Relaxed structures: C2/m Gd3BiO3(100) on Pm-3m BaSnO3(100)

1 cell of Gd3BiO3(100) on 3 of BaSnO3(100), with [010] along [010]; the film is strained by +4.9% and +4.8% in the plane and −4.0% along its normal. The learned potential PET-MAD placed the film on the substrate, for up to three pairs of terminations. DFT then relaxed up to 6 Å on each side of the interface, with the rest of the substrate held and the rest of the film rigid, and the same atoms of each slab alone.

The interface (15 Ba, 8 Bi, 24 Gd, 69 O and 15 Sn atoms), relaxed in r2SCAN+rVV10:
131
Lattice="4.1233 0 0 0 12.3698 0 0 0 56" pbc="T T F"
O 2.059 2.06 7.567
O 2.059 6.183 7.567
O 2.059 10.307 7.567
Ba 0.001 -0.001 7.691
Ba 0.001 4.122 7.691
Ba 0.001 8.245 7.691
O 0 2.06 9.627
Sn 2.061 2.059 9.606
O 2.062 4.122 9.627
O 0 6.183 9.627
Sn 2.061 6.183 9.606
O 2.062 8.245 9.627
O 0 10.306 9.627
Sn 2.061 10.306 9.606
O 2.062 12.368 9.627
O 2.061 2.062 11.676
Ba 4.121 4.12 11.705
O 2.061 6.185 11.676
Ba 4.121 8.244 11.705
O 2.061 10.309 11.676
Ba 4.121 12.367 11.705
O 2.062 0 13.74
O 0 2.062 13.74
Sn 2.062 2.062 13.74
O 2.062 4.123 13.74
O 0 6.185 13.74
Sn 2.062 6.185 13.74
O 2.062 8.246 13.74
O 0 10.308 13.74
Sn 2.062 10.308 13.74
Ba 0 0 15.801
O 2.062 2.062 15.801
Ba 0 4.123 15.801
O 2.062 6.185 15.801
Ba 0 8.246 15.801
O 2.062 10.308 15.801
O 2.062 0 17.863
O 0 2.062 17.863
Sn 2.062 2.062 17.863
O 2.062 4.123 17.863
O 0 6.185 17.863
Sn 2.062 6.185 17.863
O 2.062 8.246 17.863
O 0 10.308 17.863
Sn 2.062 10.308 17.863
Ba 0 0 19.924
O 2.062 2.062 19.924
Ba 0 4.123 19.924
O 2.062 6.185 19.924
Ba 0 8.246 19.924
O 2.062 10.308 19.924
O 2.059 4.138 21.948
O 4.118 2.036 21.988
Sn 2.056 2.073 21.989
O 0 6.201 22.001
Sn 2.061 6.2 21.968
O 2.06 8.238 22.006
Sn 2.053 10.283 22.022
O 4.115 10.302 22.046
O 2.055 12.366 22.026
Ba 4.111 0.007 23.931
Ba 4.122 4.097 23.919
O 2.049 2.297 24.092
O 2.068 6.168 24.052
Ba 4.111 8.287 24.13
O 2.039 10.115 24.144
O 2.055 0.035 25.494
O 0.019 5.767 26.039
O 4.097 2.433 26.143
Sn 2.084 6.123 26.056
Sn 2.042 1.925 26.181
Sn 2.016 10.544 26.282
O 4.089 10.073 26.462
O 2.127 8.019 26.582
O 2.034 4.197 26.788
Gd 4.119 4.05 27.862
Gd 3.853 8.676 28.347
O 3.869 6.261 28.686
Bi 1.845 0.564 28.752
O 1.793 8.411 29.309
O 1.596 4.017 29.568
Gd 1.833 6.194 29.723
O 3.86 10.006 30.446
Gd 3.856 12.212 31.091
Gd 1.796 9.379 31.305
Gd 1.774 2.816 31.417
O 3.854 1.985 31.878
Bi 3.867 6.57 32.012
O 1.804 11.625 32.048
O 1.798 3.253 33.648
Bi 3.857 8.945 34.14
Gd 1.796 5.605 34.19
Gd 1.798 11.645 34.305
O 3.857 0.337 34.615
Gd 3.857 2.782 34.673
O 3.86 4.966 35.041
O 1.797 6.544 36.255
Gd 1.797 8.726 36.618
O 1.798 11.169 36.666
Gd 3.857 12.235 36.984
Bi 1.801 2.567 37.144
Gd 3.856 5.902 37.105
O 3.858 8.26 37.642
O 3.86 12.311 39.208
Gd 3.858 2.293 39.75
Bi 1.795 5.633 39.7
Gd 3.86 8.333 39.864
O 1.795 9.395 40.174
Gd 1.796 11.84 40.232
O 1.798 1.654 40.601
O 3.859 3.232 41.814
Gd 3.859 5.415 42.177
O 3.86 7.857 42.226
Gd 1.796 8.923 42.544
Gd 1.794 2.591 42.665
Bi 3.862 11.625 42.704
O 1.797 4.948 43.201
O 1.799 8.99 44.771
Bi 3.858 2.309 45.238
Gd 1.798 11.385 45.255
Gd 1.796 4.904 45.424
Gd 3.857 8.524 45.774
O 3.856 6.052 45.87
O 3.86 10.724 46.068
O 1.797 12.198 47.387
O 1.797 4.59 47.732
Gd 1.797 2.067 47.767
Gd 3.857 5.712 48.024
Gd 3.858 11.636 48.058
O 3.86 1.44 48.535
Bi 1.799 8.367 48.479

The strained slab of C2/m Gd3BiO3(100) alone (8 Bi, 24 Gd and 24 O atoms), relaxed in r2SCAN+rVV10:
56
Lattice="4.1233 0 0 0 12.3698 0 0 0 33.6" pbc="T T F"
O 3.794 6.711 6.561
Bi 1.73 12.139 6.819
Gd 3.794 8.915 7.084
Gd 3.795 2.318 7.155
O 1.732 3.499 7.422
Gd 1.732 6.04 7.352
O 1.732 8.291 7.771
O 3.793 9.742 9.118
O 3.795 2.055 9.36
Gd 3.794 11.971 9.431
Gd 1.733 3.188 9.746
Bi 3.795 5.784 9.922
Gd 1.732 9.081 9.93
O 1.732 11.459 10.45
O 1.734 3.189 12.023
Bi 3.793 8.881 12.515
Gd 1.733 5.542 12.565
Gd 1.734 11.581 12.68
O 3.793 0.274 12.99
Gd 3.794 2.718 13.048
O 3.796 4.903 13.416
O 1.733 6.48 14.63
Gd 1.733 8.663 14.993
O 1.734 11.105 15.041
Gd 3.794 12.171 15.36
Bi 1.737 2.503 15.519
Gd 3.792 5.839 15.48
O 3.794 8.196 16.017
O 3.796 12.247 17.583
Gd 3.794 2.23 18.125
Bi 1.731 5.569 18.075
Gd 3.796 8.269 18.239
O 1.731 9.332 18.549
Gd 1.732 11.776 18.608
O 1.734 1.591 18.976
O 3.795 3.168 20.189
Gd 3.795 5.351 20.552
O 3.796 7.793 20.601
Gd 1.732 8.86 20.919
Gd 1.731 2.527 21.04
Bi 3.799 11.561 21.079
O 1.733 4.884 21.576
O 1.736 8.927 23.146
Bi 3.794 2.245 23.613
Gd 1.734 11.321 23.63
Gd 1.732 4.841 23.799
Gd 3.793 8.461 24.149
O 3.792 5.988 24.245
O 3.796 10.66 24.443
O 1.733 12.134 25.762
Gd 1.734 2.004 26.142
O 1.734 4.527 26.107
Gd 3.793 5.648 26.399
Gd 3.794 11.572 26.433
O 3.796 1.377 26.91
Bi 1.735 8.304 26.854

The interface (15 Ba, 8 Bi, 24 Gd, 69 O and 15 Sn atoms), relaxed in r2SCAN+rVV10:
131
Lattice="4.1233 0 0 0 12.3698 0 0 0 56" pbc="T T F"
Sn 2.06 2.06 7.487
O 4.122 2.059 7.468
O 2.064 4.122 7.468
Sn 2.06 6.184 7.487
O 4.122 6.182 7.468
O 2.064 8.245 7.468
Sn 2.06 10.307 7.487
O 4.122 10.306 7.468
O 2.064 12.368 7.468
O 2.062 2.061 9.513
Ba 4.122 4.12 9.46
O 2.062 6.184 9.513
Ba 4.122 8.243 9.46
O 2.062 10.307 9.513
Ba 4.122 12.366 9.46
O 0.001 2.061 11.569
Sn 2.062 2.06 11.575
O 2.064 4.122 11.57
O 0.001 6.185 11.569
Sn 2.062 6.183 11.575
O 2.064 8.245 11.57
O 0.001 10.308 11.569
Sn 2.062 10.306 11.575
O 2.064 12.368 11.57
Ba 0 0 13.63
O 2.062 2.062 13.63
Ba 0 4.123 13.63
O 2.062 6.185 13.63
Ba 0 8.246 13.63
O 2.062 10.308 13.63
O 2.062 0 15.691
O 0 2.062 15.691
Sn 2.062 2.062 15.691
O 2.062 4.123 15.691
O 0 6.185 15.691
Sn 2.062 6.185 15.691
O 2.062 8.246 15.691
O 0 10.308 15.691
Sn 2.062 10.308 15.691
Ba 0 0 17.753
O 2.062 2.062 17.753
Ba 0 4.123 17.753
O 2.062 6.185 17.753
Ba 0 8.246 17.753
O 2.062 10.308 17.753
O 2.062 0 19.815
O 0 2.062 19.815
Sn 2.062 2.062 19.815
O 2.062 4.123 19.815
O 0 6.185 19.815
Sn 2.062 6.185 19.815
O 2.062 8.246 19.815
O 0 10.308 19.815
Sn 2.062 10.308 19.815
Ba 0 4.076 21.842
O 2.062 6.163 21.825
Ba 0 8.264 21.797
Ba 0 0.033 21.876
O 2.062 10.418 21.905
O 2.062 1.988 21.956
O 0 6.166 23.779
Sn 2.062 6.176 23.821
O 2.062 8.27 23.773
O 2.062 4.103 23.886
Sn 2.062 10.307 23.962
O 0 10.364 24.003
O 0 2.045 24.136
Sn 2.062 2.087 24.095
O 2.062 0.012 24.245
Ba 0 8.082 25.704
O 2.062 6.223 25.808
Ba 0 4.386 25.895
O 2.062 10.044 26.056
Ba 0 12.255 26.052
O 2.062 2.385 26.27
Gd 2.062 9.665 28.225
O 0 10.456 28.206
O 2.061 0.152 28.44
Gd 2.061 2.357 28.552
Bi 0 6.853 28.974
O 0 2.021 29.343
Gd 0 12.152 29.558
O 2.061 3.441 30.698
Gd 2.062 5.715 31.245
Gd 0 2.861 31.562
Gd 0 8.67 31.731
Bi 2.061 11.347 31.729
O 0 5.014 32.209
O 2.062 7.737 32.211
O 0.001 9.001 33.825
Bi 2.059 2.323 34.317
Gd 4.122 11.353 34.367
Gd 0.001 5.023 34.481
O 2.059 6.085 34.792
Gd 2.06 8.53 34.85
O 2.062 10.714 35.218
O 4.123 12.292 36.431
Gd 4.123 2.105 36.794
O 0 4.547 36.843
Gd 2.06 5.613 37.161
Bi 0.003 8.315 37.321
Gd 2.058 11.65 37.282
O 2.061 1.638 37.819
O 2.062 5.689 39.384
Gd 2.061 8.041 39.926
Bi 4.121 11.381 39.876
Gd 2.062 1.711 40.041
O 4.121 2.774 40.351
Gd 4.122 5.218 40.409
O 0 7.402 40.777
O 2.061 8.98 41.991
O 2.062 1.235 42.402
Gd 2.061 11.163 42.354
Gd 4.122 2.301 42.721
Gd 4.12 8.339 42.842
Bi 2.065 5.003 42.88
O 4.122 10.696 43.378
O 0.002 2.368 44.947
Gd 0 4.763 45.431
Bi 2.06 8.057 45.415
Gd 4.122 10.652 45.6
Gd 2.059 1.903 45.95
O 2.058 11.8 46.047
O 2.062 4.102 46.244
O 4.123 5.576 47.564
Gd 0 7.815 47.944
O 0 10.338 47.908
Gd 2.06 5.014 48.235
Gd 2.059 11.46 48.201
Bi 0.002 1.746 48.655
O 2.063 7.188 48.711
